Relaxed crystal structures

CdOI2 (I4/mmm), relaxed in r2SCAN+rVV10:
{"group": "I4/mmm", "cell": {"a": 3.174, "c": 20.401}, "sites": [["Cd", "2a", 0, 0, 0], ["O", "2b", 0, 0, 0.5], ["I", "4e", 0, 0, 0.1606]]}

CdOI2 (R3m), relaxed in r2SCAN+rVV10:
{"group": "R3m", "cell": {"a": 3.953, "c": 23.602}, "sites": [["Cd", "3a", 0, 0, 0], ["O", "3a", 0, 0, 0.3615], ["I", "3a", 0, 0, 0.4504], ["I", "3a", 0, 0, 0.5827]]}

CdOI2 (P3), relaxed in r2SCAN+rVV10:
{"group": "P3", "cell": {"a": 7.941, "c": 6.718}, "sites": [["Cd", "3d", 0.0161, 0.3728, 0], ["O", "3d", 0.2258, 0.0585, 0.2535], ["I", "1a", 0, 0, 0.373], ["I", "1b", "1/3", "2/3", 0.2547], ["I", "1c", "2/3", "1/3", 0.1954], ["I", "3d", 0.0248, 0.6969, 0.7612]]}

CdOI2 (C2/c), relaxed in r2SCAN+rVV10:
{"group": "C2/c", "cell": {"a": 7.034, "b": 56.811, "c": 7.266, "beta": 90.13}, "sites": [["Cd", "4e", 0, 0.0193, 0.75], ["Cd", "4e", 0, 0.0551, 0.25], ["Cd", "4e", 0, 0.0966, 0.75], ["Cd", "4e", 0, 0.1249, 0.25], ["Cd", "4e", 0, 0.2156, 0.25], ["Cd", "4e", 0, 0.2154, 0.75], ["I", "8f", 0.248, 0.0183, 0.0815], ["I", "8f", 0.2419, 0.0568, 0.5783], ["I", "8f", 0.2577, 0.0926, 0.0675], ["I", "8f", 0.241, 0.1322, 0.5522], ["I", "8f", 0.1542, 0.181, 0.0028], ["I", "8f", 0.5145, 0.2269, -0.0001], ["O", "8f", 0.0351, 0.2413, 0.0001], ["O", "8f", 0.6845, 0.225, 0.1892], ["O", "8f", 0.6847, 0.2248, 0.8113]]}

CdOI2 (P-1), no spin, relaxed in r2SCAN+rVV10:
{"group": "P-1", "cell": {"a": 7.035, "b": 28.855, "c": 7.282, "alpha": 91.78, "beta": 90.16, "gamma": 96.5}, "sites": [["Cd", "2i", 0.2809, 0.0678, 0.2586], ["Cd", "2i", 0.2803, 0.0681, 0.758], ["Cd", "2i", 0.3842, 0.2529, 0.2173], ["Cd", "2i", 0.4097, 0.3087, 0.7252], ["Cd", "2i", 0.4476, 0.3908, 0.2361], ["Cd", "2i", 0.482, 0.4617, 0.7453], ["I", "2i", 0.4631, 0.1373, 0.0188], ["I", "2i", 0.1673, 0.1362, 0.514], ["I", "2i", 0.7845, 0.0459, 0.0055], ["I", "2i", 0.7556, 0.0466, 0.5057], ["I", "2i", 0.6084, 0.2362, 0.52], ["I", "2i", 0.1367, 0.2388, 0.9148], ["I", "2i", 0.6718, 0.3167, 0.0446], ["I", "2i", 0.155, 0.3168, 0.4089], ["I", "2i", 0.688, 0.3872, 0.5639], ["I", "2i", 0.2052, 0.3878, 0.9072], ["I", "2i", 0.7306, 0.4637, 0.0771], ["I", "2i", 0.2352, 0.4641, 0.414], ["O", "2i", 0.2936, 0.0172, 0.0021], ["O", "2i", 0.2224, 0.0163, 0.5019], ["O", "2i", 0.9563, 0.0498, 0.1946], ["O", "2i", 0.9562, 0.05, 0.8177], ["O", "2i", 0.5876, 0.0498, 0.3166], ["O", "2i", 0.5873, 0.0502, 0.6946]]}

CdOI2 (P21/c), relaxed in r2SCAN+rVV10:
{"group": "P2_1/c", "cell": {"a": 24.293, "b": 8.331, "c": 7.327, "beta": 93.02}, "sites": [["Cd", "4e", 0.0696, 0.1924, 0.2359], ["Cd", "4e", 0.3567, 0.3752, 0.7267], ["Cd", "4e", 0.3563, 0.8745, 0.7268], ["I", "4e", 0.1469, 0.3671, 0.0438], ["I", "4e", 0.0597, 0.7742, 0.029], ["I", "4e", 0.2857, 0.3766, 0.3828], ["I", "4e", 0.2838, 0.8746, 0.3799], ["I", "4e", 0.4283, 0.3758, 0.0711], ["I", "4e", 0.4284, 0.8739, 0.073], ["O", "4e", 0.0147, 0.2709, -0.0216], ["O", "4e", 0.0639, 0.9214, 0.2135], ["O", "4e", 0.0579, 0.9064, 0.8342]]}

CdOI2 (P-1), relaxed in r2SCAN+rVV10:
{"group": "P-1", "cell": {"a": 4.366, "b": 7.262, "c": 43.274, "alpha": 88.36, "beta": 87.45, "gamma": 90.04}, "sites": [["Cd", "1a", 0, 0, 0], ["Cd", "1c", 0, 0.5, 0], ["Cd", "1b", 0, 0, 0.5], ["Cd", "1h", 0.5, 0.5, 0.5], ["Cd", "2i", 0.1466, 0.0446, 0.1822], ["Cd", "2i", 0.6363, 0.5443, 0.1832], ["Cd", "2i", 0.0702, 0.0218, 0.3414], ["Cd", "2i", 0.5703, 0.5218, 0.3414], ["I", "2i", 0.4508, 0.7408, 0.0545], ["I", "2i", 0.3817, 0.2391, 0.0637], ["I", "2i", 0.1529, 0.7187, 0.1435], ["I", "2i", 0.6619, 0.22, 0.1434], ["I", "2i", 0.1214, 0.3694, 0.2223], ["I", "2i", 0.6249, 0.8712, 0.2221], ["I", "2i", 0.0878, 0.6953, 0.3019], ["I", "2i", 0.5876, 0.1952, 0.3019], ["I", "2i", 0.0528, 0.3483, 0.3808], ["I", "2i", 0.5529, 0.8482, 0.3809], ["I", "2i", 0.0174, 0.6735, 0.4605], ["I", "2i", 0.5174, 0.1735, 0.4605], ["O", "2i", 0.2225, 0.7466, 0.0202], ["O", "2i", 0.2025, 0.2456, 0.0254], ["O", "2i", 0.6883, 0.5497, 0.0421], ["O", "2i", 0.6885, 0.9362, 0.0421], ["O", "2i", 0.1783, 0.0424, 0.0806], ["O", "2i", 0.1779, 0.4298, 0.0806]]}

CdOI2 (P21/c), relaxed in r2SCAN+rVV10:
{"group": "P2_1/c", "cell": {"a": 43.749, "b": 4.342, "c": 7.215, "beta": 90.77}, "sites": [["Cd", "2a", 0, 0, 0], ["Cd", "2d", 0.5, 0.5, 0], ["Cd", "4e", 0.1851, 0.5011, 0.988], ["Cd", "4e", 0.3426, 0.4999, 0.9941], ["I", "4e", 0.146, 0.5062, 0.317], ["I", "4e", 0.2244, 0.4965, 0.6575], ["I", "4e", 0.3033, 0.5004, 0.3246], ["I", "4e", 0.3818, 0.4999, 0.6636], ["I", "4e", 0.4607, 0.5, 0.3305], ["I", "4e", 0.0598, 0.4992, 0.1674], ["O", "4e", 0.0251, 0.2928, 0.2358], ["O", "4e", 0.0405, 0.7063, 0.9795], ["O", "4e", 0.0795, 0.2182, 0.0319]]}

CdOI2 (P21/c), relaxed in r2SCAN+rVV10:
{"group": "P2_1/c", "cell": {"a": 43.112, "b": 4.349, "c": 7.249, "beta": 93.23}, "sites": [["Cd", "4e", 0.1026, -0.0702, 0.3847], ["Cd", "4e", 0.2606, 0.0012, 0.4284], ["Cd", "4e", 0.4202, 0, 0.4761], ["I", "4e", 0.0402, 0.4708, 0.1987], ["I", "4e", 0.1403, 0.0499, 0.0591], ["I", "4e", 0.2208, -0.0037, 0.7484], ["I", "4e", 0.3003, 0.0008, 0.1083], ["I", "4e", 0.3804, -0.0001, 0.7963], ["I", "4e", 0.46, 0, 0.156], ["O", "4e", 0.0742, 0.7037, 0.1432], ["O", "4e", 0.0616, 0.2601, 0.3815], ["O", "4e", 0.0201, 0.7356, 0.3408]]}

CdOI2 (Pc), no spin, relaxed in r2SCAN+rVV10:
{"group": "Pc", "cell": {"a": 22.124, "b": 4.319, "c": 7.262, "beta": 81.02}, "sites": [["Cd", "2a", 0.2024, 0.6778, 0.2575], ["Cd", "2a", 0.5144, -0.2489, 0.1048], ["Cd", "2a", 0.8295, -0.2492, 0.9503], ["I", "2a", 0.0796, 0.2212, 0.1543], ["I", "2a", 0.2774, -0.2013, 0.8868], ["I", "2a", 0.4361, -0.2536, 0.4756], ["I", "2a", 0.5932, -0.2489, 0.7339], ["I", "2a", 0.7511, -0.254, 0.3213], ["I", "2a", 0.9079, -0.2429, 0.5809], ["O", "2a", 0.1461, 0.4542, 0.0506], ["O", "2a", 0.123, 0.0133, 0.3087], ["O", "2a", 0.0393, 0.4878, 0.3178]]}

CdOI2 (P-3), relaxed in r2SCAN+rVV10:
{"group": "P-3", "cell": {"a": 7.483, "c": 42.493}, "sites": [["Cd", "6g", 0.0515, 0.7037, 0.0999], ["O", "6g", 0.5369, 0.6353, 0.0752], ["O", "6g", 0.9077, 0.7371, 0.0539], ["O", "6g", 0.6034, 0.7828, 0.0142], ["I", "6g", 0.6485, 0.612, 0.038], ["I", "2c", 0, 0, 0.1366], ["I", "2d", "1/3", "2/3", 0.1459], ["I", "2d", "2/3", "1/3", 0.1259], ["I", "6g", 0.3343, 0.0041, 0.2202], ["Cd", "2c", 0, 0, 0.2602], ["Cd", "2d", "1/3", "2/3", 0.259], ["Cd", "2d", "2/3", "1/3", 0.2605], ["I", "6g", 0.6648, -0.0023, 0.2996], ["I", "6g", 0.3334, 0.0002, 0.3803], ["Cd", "2c", 0, 0, 0.42], ["Cd", "2d", "1/3", "2/3", 0.4199], ["Cd", "2d", "2/3", "1/3", 0.42], ["I", "6g", 0.6666, -0.0001, 0.4597]]}

CdOI2 (Pc), relaxed in r2SCAN+rVV10:
{"group": "Pc", "cell": {"a": 43.272, "b": 4.314, "c": 7.284, "beta": 86.41}, "sites": [["Cd", "2a", 0.1042, 1.1651, 0.364], ["Cd", "2a", 0.8982, 0.676, 0.2504], ["Cd", "2a", 0.2619, 0.2513, 0.3064], ["Cd", "2a", 0.4215, -0.25, 0.4219], ["Cd", "2a", 0.5808, -0.25, 0.3588], ["Cd", "2a", 0.7403, 0.2488, 0.474], ["I", "2a", 0.0423, 0.7072, 0.2189], ["I", "2a", 0.96, 1.2145, 0.0638], ["I", "2a", 0.142, 0.304, 0.0182], ["I", "2a", 0.8603, 0.7999, 0.9321], ["I", "2a", 0.2223, 0.2462, 0.6545], ["I", "2a", 0.3016, 0.2507, -0.0418], ["I", "2a", 0.3818, -0.2499, 0.7701], ["I", "2a", 0.4612, -0.25, 0.0737], ["I", "2a", 0.5411, -0.25, 0.7071], ["I", "2a", 0.6204, -0.2501, 0.0106], ["I", "2a", 0.7007, 0.2494, 0.8222], ["I", "2a", 0.78, 0.2532, 0.1258], ["O", "2a", 0.075, 0.9573, 0.1403], ["O", "2a", 0.0645, 0.5078, 0.3872], ["O", "2a", 0.0206, 0.9656, 0.3717], ["O", "2a", 0.9266, 0.4516, 0.005], ["O", "2a", 0.9381, 1.022, 0.2529], ["O", "2a", 0.9804, 0.4988, 0.1905]]}

CdOI2 (P-1), relaxed in r2SCAN+rVV10:
{"group": "P-1", "cell": {"a": 8.038, "b": 8.078, "c": 23.35, "alpha": 85.08, "beta": 84.96, "gamma": 62.67}, "sites": [["Cd", "2i", 0.0261, 0.0243, 0.3415], ["Cd", "2i", 0.1976, 0.7081, 0.8193], ["Cd", "2i", 0.2505, 0.7493, 0.5], ["Cd", "2i", 0.2655, 0.7481, 0.9933], ["Cd", "2i", 0.2827, 0.7801, 0.1802], ["Cd", "2i", 0.4727, 0.4741, 0.6599], ["O", "2i", 0.0313, 0.1039, 0.9577], ["O", "2i", 0.0434, 0.0262, 0.8399], ["O", "2i", 0.1419, 0.6159, 0.135], ["O", "2i", 0.3418, 0.8732, 0.9043], ["O", "2i", 0.4069, 0.4557, 0.0454], ["O", "2i", 0.4865, 0.4449, 0.1617], ["I", "2i", 0.0893, 0.5877, 0.9286], ["I", "2i", 0.1064, 0.6087, 0.6068], ["I", "2i", 0.1178, 0.1167, 0.5521], ["I", "2i", 0.1508, 0.1091, 0.8892], ["I", "2i", 0.1568, 0.6571, 0.2898], ["I", "2i", 0.1733, 0.1612, 0.2332], ["I", "2i", 0.3357, 0.3308, 0.7674], ["I", "2i", 0.3389, 0.8419, 0.7115], ["I", "2i", 0.3423, 0.3922, 0.1173], ["I", "2i", 0.3831, 0.3838, 0.4471], ["I", "2i", 0.3936, 0.8914, 0.3934], ["I", "2i", 0.4021, 0.902, 0.0719]]}
